Relaxed crystal structures

Li4RhH5 (I4/mmm), relaxed in r2SCAN:
{"group": "I4/mmm", "cell": {"a": 6.499, "c": 3.912}, "sites": [["Li", "8i", 0.2891, 0, 0], ["Rh", "2b", 0, 0, 0.5], ["H", "2a", 0, 0, 0], ["H", "8j", 0.2313, 0.5, 0]]}

Li3RhH6 (P21/c), relaxed in r2SCAN:
{"group": "P2_1/n", "cell": {"a": 4.764, "b": 4.862, "c": 6.79, "beta": 89.94}, "sites": [["Rh", "2a", 0, 0, 0], ["Li", "2d", 0, 0, 0.5], ["Li", "4e", 0.9928, 0.5363, 0.2535], ["H", "4e", 0.0968, -0.0427, 0.2298], ["H", "4e", 0.1798, 0.7241, -0.0596], ["H", "4e", 0.2795, 0.1872, 0.9579]]}

Li2RhH6 (Fm-3m), relaxed in r2SCAN:
{"group": "Fm-3m", "cell": {"a": 6.419}, "sites": [["Rh", "4a", 0, 0, 0], ["Li", "8c", 0.25, 0.25, 0.25], ["H", "24e", 0.2569, 0, 0]]}

LiRhH3 (Pm-3m), relaxed in r2SCAN:
{"group": "Pm-3m", "cell": {"a": 3.398}, "sites": [["Li", "1a", 0, 0, 0], ["Rh", "1b", 0.5, 0.5, 0.5], ["H", "3c", 0, 0.5, 0.5]]}

Li3Rh2H9 (P-3m1), relaxed in r2SCAN:
{"group": "P-3m1", "cell": {"a": 4.773, "c": 5.785}, "sites": [["Li", "1a", 0, 0, 0], ["Li", "2d", "1/3", "2/3", 0.653], ["Rh", "2d", "1/3", "2/3", 0.1711], ["H", "3e", 0.5, 0, 0], ["H", "6i", 0.1799, 0.8201, 0.3367]]}

LiRhH3 (P63/mmc), relaxed in r2SCAN:
{"group": "P6_3/mmc", "cell": {"a": 4.607, "c": 9.26}, "sites": [["Li", "2a", 0, 0, 0], ["Li", "2d", "1/3", "2/3", 0.75], ["Rh", "4f", "1/3", "2/3", 0.1112], ["H", "6g", 0.5, 0, 0], ["H", "6h", 0.179, 0.358, 0.25]]}
